Relaxed structures from a DFT study of the ligand transfer O* + Hhfac → O-H* + hfac*, which hands hfac to a top W atom (originally bonded to 5 O) on bare monoclinic WO3(001)

They can include metastable forms and reference structures, such as a clean host or a free molecule. Learned potentials proposed many of the starting structures, and made any amorphous part.

A slab (C5F6H2O98W32), relaxed in r2SCAN+rVV10 with the first 64 atoms held:
143
Lattice="10.4162 0 0 -0.0416 10.4161 0 0 0 32.5" pbc="T T F"
O 4.424 1.112 6
O 9.318 1.441 6.007
O 9.612 6.32 6
O 4.089 6.649 6.007
W 4.149 1.048 7.661
W 9.277 1.123 7.662
O 8.126 4.812 7.746
O 2.88 4.854 7.699
W 4.048 6.331 7.662
W 9.336 6.256 7.661
O 2.897 10.02 7.746
O 8.067 10.062 7.699
O 2.665 2.281 7.782
O 5.561 5.127 7.781
O 7.852 7.489 7.782
O 0.332 10.335 7.781
O 7.856 2.3 8.171
O 0.109 2.528 8.24
O 5.28 2.561 8.194
O 0.368 5.108 8.168
O 2.628 7.508 8.171
O 5.297 7.737 8.24
O 0.051 7.769 8.194
O 5.555 10.316 8.168
W 1.564 3.659 8.407
W 6.673 3.763 8.408
W 6.751 8.867 8.407
W 1.444 8.971 8.408
O 9.296 0.739 9.964
O 3.805 1.02 9.976
O 4.067 5.947 9.964
O 8.992 6.228 9.976
O 1.916 3.687 10.095
O 6.723 4.072 10.104
O 7.103 8.895 10.095
O 1.494 9.28 10.104
W 4.215 0.994 11.665
W 9.344 1.102 11.664
O 0.459 2.131 11.727
O 5.624 2.179 11.666
O 8.207 2.538 11.728
O 0.05 4.708 11.725
W 9.402 6.202 11.665
W 4.115 6.31 11.664
O 5.646 7.339 11.727
O 0.395 7.387 11.666
O 2.979 7.746 11.728
O 5.237 9.916 11.725
O 3.039 2.491 12.233
O 5.211 4.751 12.222
O 2.626 5.152 12.223
O 8.226 7.699 12.233
O -0.018 9.959 12.222
O 7.813 10.36 12.223
W 1.601 3.622 12.293
W 6.707 3.693 12.293
O 7.883 5.107 12.284
W 6.788 8.83 12.293
W 1.478 8.902 12.293
O 2.654 10.315 12.284
O 4.554 1.029 13.857
O 9.432 1.367 13.868
O 9.741 6.237 13.857
O 4.203 6.575 13.868
O 6.74 3.257 13.978
O 1.197 3.592 13.987
O 1.506 8.456 13.974
O 6.385 8.794 13.986
W 9.459 0.909 15.546
W 4.149 0.986 15.547
O 3.062 4.716 15.547
W 4.229 6.125 15.549
O 8.24 9.924 15.534
O 2.719 2.129 15.59
O 8.322 4.679 15.631
O 5.736 5.082 15.63
W 9.345 6.199 15.56
O 7.915 7.341 15.616
O 3.094 9.874 15.59
O 0.511 10.286 15.611
O 7.971 2.087 16.111
O 5.296 2.487 16.118
O 0.485 5.119 16.128
O 2.739 7.29 16.105
O 0.073 7.698 16.137
O 5.669 10.329 16.121
O 0.135 2.432 16.185
W 6.819 3.51 16.175
W 1.536 3.612 16.169
O 5.319 7.645 16.182
W 1.599 8.723 16.173
W 6.722 8.824 16.178
O 9.426 0.5 17.698
O 3.806 0.927 17.719
O 4.188 5.771 17.751
O 9.033 6.167 17.796
O 1.985 3.58 17.851
O 6.863 3.874 17.877
O 7.143 8.8 17.866
O 1.692 9.112 17.865
W 9.466 0.893 19.379
W 4.15 0.993 19.409
W 4.23 6.099 19.445
O 0.146 2.371 19.481
O 0.412 5.016 19.546
W 9.4 6.23 19.489
O 0.124 7.674 19.538
O 7.989 2.066 19.621
O 5.32 2.391 19.619
O 5.341 7.561 19.612
O 5.573 10.231 19.606
O 2.763 7.286 19.735
O 2.753 2.08 20.048
O 5.594 4.99 20.049
O 0.398 10.261 20.017
W 6.874 3.521 20.138
W 1.567 3.588 20.106
O 8.277 4.728 20.078
O 3.021 4.767 20.144
O 7.94 7.309 20.103
O 3.084 9.957 20.127
O 8.237 9.993 20.117
W 1.634 8.76 20.164
W 6.763 8.83 20.153
O 1.123 3.536 21.741
O 6.807 3.213 21.804
O 9.845 6.279 21.764
O 1.475 8.535 21.827
O 6.429 8.841 21.809
H 7.737 6.482 21.857
O 7.087 6.116 22.496
F 1.943 5.963 22.672
C 9.984 5.727 22.867
C 7.632 5.372 23.412
C 0.954 5.839 23.55
C 8.958 5.131 23.638
F 5.399 4.708 23.83
F 1.206 4.79 24.339
F 0.933 6.938 24.323
C 6.587 4.86 24.402
H 9.228 4.554 24.509
F 6.964 3.7 24.942
F 6.459 5.758 25.396

A slab (C5F6H2O98W32), relaxed in r2SCAN+rVV10 with the first 64 atoms held:
143
Lattice="10.4162 0 0 -0.0416 10.4161 0 0 0 32.5" pbc="T T F"
O 4.424 1.112 6
O 9.318 1.441 6.007
O 9.612 6.32 6
O 4.089 6.649 6.007
W 4.149 1.048 7.661
W 9.277 1.123 7.662
O 8.126 4.812 7.746
O 2.88 4.854 7.699
W 4.048 6.331 7.662
W 9.336 6.256 7.661
O 2.897 10.02 7.746
O 8.067 10.062 7.699
O 2.665 2.281 7.782
O 5.561 5.127 7.781
O 7.852 7.489 7.782
O 0.332 10.335 7.781
O 7.856 2.3 8.171
O 0.109 2.528 8.24
O 5.28 2.561 8.194
O 0.368 5.108 8.168
O 2.628 7.508 8.171
O 5.297 7.737 8.24
O 0.051 7.769 8.194
O 5.555 10.316 8.168
W 1.564 3.659 8.407
W 6.673 3.763 8.408
W 6.751 8.867 8.407
W 1.444 8.971 8.408
O 9.296 0.739 9.964
O 3.805 1.02 9.976
O 4.067 5.947 9.964
O 8.992 6.228 9.976
O 1.916 3.687 10.095
O 6.723 4.072 10.104
O 7.103 8.895 10.095
O 1.494 9.28 10.104
W 4.215 0.994 11.665
W 9.344 1.102 11.664
O 0.459 2.131 11.727
O 5.624 2.179 11.666
O 8.207 2.538 11.728
O 0.05 4.708 11.725
W 9.402 6.202 11.665
W 4.115 6.31 11.664
O 5.646 7.339 11.727
O 0.395 7.387 11.666
O 2.979 7.746 11.728
O 5.237 9.916 11.725
O 3.039 2.491 12.233
O 5.211 4.751 12.222
O 2.626 5.152 12.223
O 8.226 7.699 12.233
O -0.018 9.959 12.222
O 7.813 10.36 12.223
W 1.601 3.622 12.293
W 6.707 3.693 12.293
O 7.883 5.107 12.284
W 6.788 8.83 12.293
W 1.478 8.902 12.293
O 2.654 10.315 12.284
O 4.554 1.029 13.857
O 9.432 1.367 13.868
O 9.741 6.237 13.857
O 4.203 6.575 13.868
O 6.74 3.257 13.978
O 1.197 3.592 13.987
O 1.506 8.456 13.975
O 6.385 8.794 13.986
W 9.46 0.909 15.546
W 4.149 0.986 15.547
O 3.062 4.716 15.547
W 4.23 6.125 15.549
O 8.24 9.924 15.534
O 2.719 2.129 15.589
O 8.322 4.679 15.631
O 5.736 5.082 15.63
W 9.344 6.2 15.56
O 7.914 7.341 15.616
O 3.094 9.874 15.591
O 0.511 10.286 15.61
O 7.971 2.086 16.111
O 5.296 2.487 16.118
O 0.485 5.119 16.128
O 2.74 7.29 16.106
O 0.073 7.698 16.136
O 5.669 10.329 16.121
O 0.134 2.432 16.185
W 6.82 3.51 16.175
W 1.535 3.613 16.168
O 5.319 7.645 16.182
W 1.599 8.722 16.173
W 6.722 8.825 16.177
O 9.426 0.5 17.698
O 3.806 0.928 17.719
O 4.189 5.77 17.75
O 9.033 6.167 17.794
O 1.985 3.581 17.85
O 6.862 3.873 17.876
O 7.143 8.8 17.866
O 1.691 9.112 17.865
W 9.467 0.893 19.378
W 4.149 0.993 19.41
W 4.231 6.099 19.445
O 0.145 2.372 19.48
O 0.412 5.016 19.546
W 9.399 6.229 19.488
O 0.123 7.674 19.538
O 7.989 2.066 19.621
O 5.319 2.391 19.62
O 5.34 7.561 19.61
O 5.572 10.231 19.606
O 2.763 7.285 19.735
O 2.752 2.08 20.049
O 5.593 4.99 20.05
O 0.398 10.261 20.017
W 6.874 3.52 20.138
W 1.567 3.588 20.108
O 8.277 4.728 20.077
O 3.021 4.767 20.145
O 7.94 7.309 20.101
O 3.083 9.957 20.127
O 8.236 9.994 20.117
W 1.634 8.758 20.164
W 6.764 8.831 20.151
O 1.122 3.537 21.742
O 6.809 3.213 21.805
O 9.842 6.279 21.764
O 1.474 8.534 21.826
O 6.429 8.84 21.807
H 7.739 6.481 21.857
O 7.088 6.117 22.496
F 1.943 5.962 22.67
C 9.983 5.727 22.867
C 7.632 5.375 23.415
C 0.954 5.839 23.548
C 8.958 5.135 23.641
F 5.402 4.7 23.83
F 1.206 4.79 24.338
F 0.935 6.938 24.321
C 6.586 4.869 24.406
H 9.228 4.559 24.513
F 6.968 3.719 24.963
F 6.446 5.779 25.386

A slab (C5F6H2O98W32), relaxed in r2SCAN+rVV10 with the first 64 atoms held:
143
Lattice="10.4162 0 0 -0.0416 10.4161 0 0 0 32.5" pbc="T T F"
O 4.424 1.112 6
O 9.318 1.441 6.007
O 9.612 6.32 6
O 4.089 6.649 6.007
W 4.149 1.048 7.661
W 9.277 1.123 7.662
O 8.126 4.812 7.746
O 2.88 4.854 7.699
W 4.048 6.331 7.662
W 9.336 6.256 7.661
O 2.897 10.02 7.746
O 8.067 10.062 7.699
O 2.665 2.281 7.782
O 5.561 5.127 7.781
O 7.852 7.489 7.782
O 0.332 10.335 7.781
O 7.856 2.3 8.171
O 0.109 2.528 8.24
O 5.28 2.561 8.194
O 0.368 5.108 8.168
O 2.628 7.508 8.171
O 5.297 7.737 8.24
O 0.051 7.769 8.194
O 5.555 10.316 8.168
W 1.564 3.659 8.407
W 6.673 3.763 8.408
W 6.751 8.867 8.407
W 1.444 8.971 8.408
O 9.296 0.739 9.964
O 3.805 1.02 9.976
O 4.067 5.947 9.964
O 8.992 6.228 9.976
O 1.916 3.687 10.095
O 6.723 4.072 10.104
O 7.103 8.895 10.095
O 1.494 9.28 10.104
W 4.215 0.994 11.665
W 9.344 1.102 11.664
O 0.459 2.131 11.727
O 5.624 2.179 11.666
O 8.207 2.538 11.728
O 0.05 4.708 11.725
W 9.402 6.202 11.665
W 4.115 6.31 11.664
O 5.646 7.339 11.727
O 0.395 7.387 11.666
O 2.979 7.746 11.728
O 5.237 9.916 11.725
O 3.039 2.491 12.233
O 5.211 4.751 12.222
O 2.626 5.152 12.223
O 8.226 7.699 12.233
O -0.018 9.959 12.222
O 7.813 10.36 12.223
W 1.601 3.622 12.293
W 6.707 3.693 12.293
O 7.883 5.107 12.284
W 6.788 8.83 12.293
W 1.478 8.902 12.293
O 2.654 10.315 12.284
O 4.554 1.029 13.857
O 9.432 1.367 13.868
O 9.741 6.237 13.857
O 4.203 6.575 13.868
O 6.737 3.257 13.978
O 1.199 3.591 13.987
O 1.506 8.457 13.975
O 6.389 8.793 13.987
W 9.461 0.913 15.547
W 4.149 0.983 15.548
O 3.066 4.717 15.548
O 8.246 9.923 15.536
O 2.719 2.126 15.592
O 8.323 4.675 15.627
O 5.739 5.085 15.63
W 4.231 6.129 15.55
W 9.345 6.194 15.56
O 7.915 7.337 15.626
O 3.094 9.872 15.597
O 0.513 10.288 15.615
O 7.966 2.086 16.106
O 5.291 2.489 16.124
O 0.49 5.121 16.125
O 2.737 7.291 16.107
O 0.07 7.699 16.133
O 5.674 10.334 16.113
O 0.134 2.437 16.185
W 6.816 3.511 16.175
W 1.541 3.613 16.169
O 5.319 7.652 16.177
W 1.594 8.722 16.177
W 6.725 8.827 16.176
O 9.429 0.519 17.694
O 3.811 0.909 17.726
O 4.208 5.786 17.748
O 1.997 3.58 17.847
O 9.047 6.143 17.798
O 6.87 3.877 17.876
O 7.134 8.813 17.867
O 1.674 9.099 17.875
W 4.191 0.923 19.409
W 9.51 0.85 19.386
O 0.163 4.654 19.525
W 4.279 6.057 19.451
W 9.439 6.131 19.487
O 0.435 7.317 19.537
O 0.498 2.028 19.558
O 5.646 2.068 19.555
O 8.339 2.342 19.635
O 5.322 9.907 19.633
O 5.652 7.265 19.674
O 3.083 7.531 19.753
O 5.354 4.673 20.045
O 0.119 9.896 20.015
O 3.114 2.336 20.061
W 1.632 3.544 20.124
W 6.89 3.453 20.129
O 2.79 5.021 20.095
O 8.008 4.98 20.141
O 8.268 7.567 20.062
O 2.806 10.2 20.149
O 7.977 10.269 20.059
W 1.661 8.704 20.166
W 6.835 8.779 20.159
O 6.846 3.137 21.79
O 1.255 3.463 21.767
H 7.703 5.727 21.762
O 9.902 6.022 21.75
O 1.516 8.448 21.83
O 6.549 8.785 21.828
O 7.055 6.032 22.439
F 1.909 5.983 22.849
C 9.967 6.399 22.928
C 7.583 6.673 23.438
C 0.894 6.192 23.674
C 8.901 6.889 23.722
F 5.322 7.205 23.912
F 0.76 5.108 24.46
C 6.523 7.078 24.464
F 1.178 7.234 24.463
H 9.139 7.349 24.671
F 6.852 8.225 25.061
F 6.449 6.125 25.41
